Relaxed surfaces of W5Si3 (I4/mcm)

Miller indices refer to the conventional cell with roughly a = 9.6 Å, c = 5.0 Å. A slab's termination, or an adsorbate's site, needn't be the most stable one. Unless it was free, the lattice is the bulk crystal's, which may come from another functional.

A (101) slab with H2O added as an adsorbate (2 H, 1 O, 12 Si and 20 W atoms), relaxed in r2SCAN with the first 16 atoms held:
35
Lattice="7.2357 0 0 0.8431 7.1865 0 0 0 22.8647" pbc="T T F"
W 1.565 4.222 6.521
Si 2.038 1.758 6.614
Si 5.63 0.731 6.686
Si 3.765 5.47 6.725
W 6.323 5.388 6.803
W 4.273 3.003 7.006
W 1.589 6.823 7.219
W 7.002 2.649 7.639
W 3.534 0.3 8.226
Si 0.62 4.86 8.805
W 2.633 3.34 8.973
W 5.255 4.751 8.999
Si 1.271 1.147 9.09
W 6.129 0.035 9.247
Si 4.853 2.166 9.478
W 2.672 5.868 9.919
W 7.094 2.815 10.441
Si 4.915 6.524 10.877
W 2.798 1.467 11.116
Si 0.418 0.353 11.274
W 4.501 3.939 11.349
W 7.134 5.351 11.423
Si 1.902 3.827 11.564
W 5.395 1.197 12.137
W 2.761 6.023 12.716
W 0.945 1.879 13.137
W 5.454 5.724 13.349
Si 6.028 3.265 13.519
W 3.459 3.307 13.568
Si 3.288 0.779 13.678
Si 7.728 6.913 13.729
W 1.044 4.43 13.968
O 0.691 4.347 16.178
H 6.986 4.551 16.296
H 0.799 3.406 16.374

A (101) slab with NH3 added as an adsorbate (3 H, 1 N, 12 Si and 20 W atoms), relaxed in r2SCAN with the first 16 atoms held:
36
Lattice="7.2357 0 0 0.8431 7.1865 0 0 0 22.8647" pbc="T T F"
W 1.565 4.222 6.521
Si 2.038 1.758 6.614
Si 5.63 0.731 6.686
Si 3.765 5.47 6.725
W 6.323 5.388 6.803
W 4.273 3.003 7.006
W 1.589 6.823 7.219
W 7.002 2.649 7.639
W 3.534 0.3 8.226
Si 0.62 4.86 8.805
W 2.633 3.34 8.973
W 5.255 4.751 8.999
Si 1.271 1.147 9.09
W 6.129 0.035 9.247
Si 4.853 2.166 9.478
W 2.672 5.868 9.919
W 7.091 2.811 10.437
Si 4.911 6.526 10.881
W 2.796 1.465 11.116
Si 0.419 0.35 11.276
W 4.508 3.935 11.353
W 7.124 5.355 11.411
Si 1.899 3.827 11.557
W 5.4 1.208 12.142
W 2.76 6.012 12.718
W 0.927 1.881 13.137
W 5.458 5.71 13.349
W 3.453 3.302 13.566
Si 6.011 3.251 13.579
Si 3.283 0.773 13.672
Si 7.724 6.9 13.718
W 1.033 4.414 13.98
N 0.883 4.455 16.213
H 7.166 4.63 16.512
H 1.186 3.56 16.579
H 1.482 5.184 16.584

A (101) slab (12 Si and 20 W atoms), relaxed in r2SCAN with the first 16 atoms held:
32
Lattice="7.2357 0 0 0.8431 7.1865 0 0 0 22.8647" pbc="T T F"
W 1.565 4.222 6.521
Si 2.038 1.758 6.614
Si 5.63 0.731 6.686
Si 3.765 5.47 6.725
W 6.323 5.388 6.803
W 4.273 3.003 7.006
W 1.589 6.823 7.219
W 7.002 2.649 7.639
W 3.534 0.3 8.226
Si 0.62 4.86 8.805
W 2.633 3.34 8.973
W 5.255 4.751 8.999
Si 1.271 1.147 9.09
W 6.129 0.035 9.247
Si 4.853 2.166 9.478
W 2.672 5.868 9.919
W 7.093 2.818 10.447
Si 4.91 6.519 10.891
W 2.794 1.467 11.119
Si 0.417 0.355 11.274
W 4.512 3.936 11.367
W 7.135 5.348 11.388
Si 1.911 3.828 11.557
W 5.388 1.198 12.136
W 2.76 6.037 12.728
W 0.94 1.862 13.148
W 5.496 5.678 13.359
W 3.442 3.294 13.56
Si 3.296 0.764 13.679
Si 5.996 3.206 13.66
W 0.955 4.46 13.838
Si 7.728 6.927 13.751

A (001) slab (24 Si and 40 W atoms), relaxed in r2SCAN:
64
Lattice="9.6182 0 0 0 9.6182 0 0 0 24.6199" pbc="T T F"
Si 0 0 7.454
W 0 4.809 7.507
Si 7.914 3.098 8.056
Si 1.704 6.52 8.056
Si 3.172 1.72 8.617
Si 6.446 7.898 8.617
W 0.616 2.18 8.691
W 9.002 7.438 8.691
W 7.501 0.679 8.785
W 5.575 2.681 8.823
W 2.558 4.236 8.772
W 7.061 5.382 8.772
W 4.044 6.937 8.823
W 2.118 8.939 8.785
W 4.809 0 9.502
Si 4.809 4.809 9.748
Si 0 0 9.89
W 0 4.809 9.869
Si 6.406 1.596 11.004
Si 3.213 8.022 11.004
W 2.169 0.746 11.071
W 8.887 2.187 11.092
W 4.066 2.658 11.083
Si 1.601 3.205 11.097
W 7.012 4.075 11.113
W 2.606 5.543 11.113
Si 8.017 6.413 11.097
W 5.553 6.96 11.083
W 0.732 7.432 11.092
W 7.449 8.872 11.071
W 4.809 0 12.147
Si 0 0 12.336
Si 4.809 4.809 12.284
W 0 4.809 12.473
W 7.415 0.734 13.507
Si 3.208 1.604 13.523
W 0.744 2.151 13.537
W 5.541 2.623 13.528
W 2.64 4.063 13.549
W 6.979 5.555 13.549
W 4.077 6.996 13.528
W 8.875 7.467 13.537
Si 6.41 8.015 13.523
W 2.203 8.884 13.507
Si 8.022 3.213 13.616
Si 1.596 6.405 13.616
Si 4.809 4.809 14.73
W 4.809 0 14.751
Si 0 0 14.872
W 0 4.809 15.118
W 2.251 0.573 15.848
W 8.853 2.128 15.797
W 6.927 4.13 15.835
W 2.692 5.488 15.835
W 0.765 7.49 15.797
W 7.367 9.045 15.848
W 4.193 2.629 15.929
W 5.425 6.989 15.929
Si 1.637 3.089 16.003
Si 7.981 6.53 16.003
Si 6.513 1.711 16.564
Si 3.105 7.907 16.564
W 4.809 0 17.113
Si 4.809 4.809 17.166

A (001) slab with H2O added as an adsorbate (2 H, 1 O, 24 Si and 40 W atoms), relaxed in r2SCAN with the first 34 atoms held:
67
Lattice="9.6182 0 0 0 9.6182 0 0 0 24.6199" pbc="T T F"
Si 0 0 6.204
W 0 4.809 6.257
Si 7.914 3.098 6.806
Si 1.704 6.52 6.806
Si 3.172 1.72 7.367
W 0.616 2.18 7.441
W 9.002 7.438 7.441
Si 6.446 7.898 7.367
W 7.501 0.679 7.535
W 2.558 4.236 7.522
W 7.061 5.382 7.522
W 2.118 8.939 7.535
W 5.575 2.681 7.573
W 4.044 6.937 7.573
W 4.809 0 8.252
Si 4.809 4.809 8.498
Si 0 0 8.64
W 0 4.809 8.619
W 2.169 0.746 9.821
Si 6.406 1.596 9.754
W 8.887 2.187 9.842
W 4.066 2.658 9.833
Si 1.601 3.205 9.847
Si 8.017 6.413 9.847
W 5.553 6.96 9.833
W 0.732 7.432 9.842
Si 3.213 8.022 9.754
W 7.449 8.872 9.821
W 7.012 4.075 9.863
W 2.606 5.543 9.863
W 4.809 0 10.897
Si 4.809 4.809 11.034
Si 0 0 11.086
W 0 4.809 11.223
W 7.425 0.737 12.244
Si 6.401 8.012 12.247
Si 3.206 1.596 12.297
W 0.741 2.153 12.291
W 5.524 2.629 12.266
W 2.633 4.06 12.305
W 6.969 5.558 12.288
W 4.045 7.003 12.268
W 8.876 7.465 12.281
W 2.188 8.891 12.283
Si 8.01 3.213 12.366
Si 1.576 6.402 12.355
W 4.869 0.063 13.515
Si 4.801 4.812 13.47
Si 9.61 0.035 13.631
W 0 4.78 13.861
W 0.73 7.514 14.526
W 7.375 9.005 14.544
W 8.852 2.167 14.577
W 6.877 4.063 14.587
W 2.662 5.46 14.563
W 5.5 6.959 14.612
W 2.223 0.64 14.655
W 4.234 2.632 14.723
Si 8 6.48 14.731
Si 1.636 3.106 14.79
Si 3.181 7.942 14.847
Si 6.532 1.649 15.396
W 4.554 0.208 15.917
Si 4.794 4.871 15.915
H 5.277 7.88 17.593
O 5.12 8.796 17.883
H 5.979 9.122 18.18

A (001) slab with NH3 added as an adsorbate (3 H, 1 N, 24 Si and 40 W atoms), relaxed in r2SCAN with the first 34 atoms held:
68
Lattice="9.6182 0 0 0 9.6182 0 0 0 24.6199" pbc="T T F"
Si 0 0 6.204
W 0 4.809 6.257
Si 7.914 3.098 6.806
Si 1.704 6.52 6.806
Si 3.172 1.72 7.367
W 0.616 2.18 7.441
W 9.002 7.438 7.441
Si 6.446 7.898 7.367
W 7.501 0.679 7.535
W 2.558 4.236 7.522
W 7.061 5.382 7.522
W 2.118 8.939 7.535
W 5.575 2.681 7.573
W 4.044 6.937 7.573
W 4.809 0 8.252
Si 4.809 4.809 8.498
Si 0 0 8.64
W 0 4.809 8.619
W 2.169 0.746 9.821
Si 6.406 1.596 9.754
W 8.887 2.187 9.842
W 4.066 2.658 9.833
Si 1.601 3.205 9.847
Si 8.017 6.413 9.847
W 5.553 6.96 9.833
W 0.732 7.432 9.842
Si 3.213 8.022 9.754
W 7.449 8.872 9.821
W 7.012 4.075 9.863
W 2.606 5.543 9.863
W 4.809 0 10.897
Si 4.809 4.809 11.034
Si 0 0 11.086
W 0 4.809 11.223
W 7.427 0.742 12.24
Si 6.401 8.015 12.243
Si 3.207 1.592 12.303
W 0.741 2.154 12.292
W 5.525 2.631 12.265
W 2.631 4.058 12.305
W 6.969 5.56 12.287
W 4.046 7.004 12.268
W 8.876 7.465 12.281
W 2.184 8.889 12.281
Si 8.009 3.216 12.363
Si 1.576 6.403 12.352
W 4.871 0.064 13.523
Si 4.798 4.81 13.467
Si 9.608 0.037 13.63
W 0 4.783 13.856
W 0.734 7.517 14.525
W 7.376 8.994 14.535
W 8.85 2.174 14.575
W 6.877 4.068 14.585
W 2.664 5.468 14.564
W 5.508 6.952 14.599
W 2.213 0.646 14.667
W 4.222 2.635 14.726
Si 8.006 6.477 14.734
Si 1.629 3.114 14.793
Si 3.189 7.949 14.827
Si 6.516 1.635 15.35
W 4.491 0.249 15.933
Si 4.792 4.866 15.912
H 5.805 8.322 17.81
N 4.98 8.897 17.953
H 4.233 8.279 18.255
H 5.174 9.552 18.704

A (001) slab (24 Si and 40 W atoms), relaxed in r2SCAN with the first 34 atoms held:
64
Lattice="9.6182 0 0 0 9.6182 0 0 0 24.6199" pbc="T T F"
Si 0 0 6.204
W 0 4.809 6.257
Si 7.914 3.098 6.806
Si 1.704 6.52 6.806
Si 3.172 1.72 7.367
W 0.616 2.18 7.441
W 9.002 7.438 7.441
Si 6.446 7.898 7.367
W 7.501 0.679 7.535
W 2.558 4.236 7.522
W 7.061 5.382 7.522
W 2.118 8.939 7.535
W 5.575 2.681 7.573
W 4.044 6.937 7.573
W 4.809 0 8.252
Si 4.809 4.809 8.498
Si 0 0 8.64
W 0 4.809 8.619
W 2.169 0.746 9.821
Si 6.406 1.596 9.754
W 8.887 2.187 9.842
W 4.066 2.658 9.833
Si 1.601 3.205 9.847
Si 8.017 6.413 9.847
W 5.553 6.96 9.833
W 0.732 7.432 9.842
Si 3.213 8.022 9.754
W 7.449 8.872 9.821
W 7.012 4.075 9.863
W 2.606 5.543 9.863
W 4.809 0 10.897
Si 4.809 4.809 11.034
Si 0 0 11.086
W 0 4.809 11.223
W 7.424 0.735 12.25
Si 3.207 1.6 12.286
W 0.744 2.149 12.288
W 5.53 2.627 12.27
W 2.634 4.062 12.302
W 6.969 5.556 12.295
W 4.057 6.998 12.283
W 8.874 7.466 12.285
Si 6.405 8.011 12.263
W 2.196 8.888 12.278
Si 8.014 3.211 12.373
Si 1.582 6.401 12.359
W 4.862 0.046 13.494
Si 4.805 4.809 13.478
Si 9.613 0.026 13.634
W 9.614 4.788 13.865
W 0.728 7.501 14.526
W 2.24 0.628 14.626
W 8.848 2.153 14.576
W 6.889 4.074 14.6
W 2.667 5.455 14.57
W 7.36 9.048 14.581
W 4.247 2.61 14.707
Si 7.982 6.504 14.729
W 5.469 6.976 14.659
Si 1.644 3.095 14.775
Si 3.155 7.935 14.945
Si 6.569 1.698 15.507
W 4.716 0.096 15.857
Si 4.788 4.844 15.914
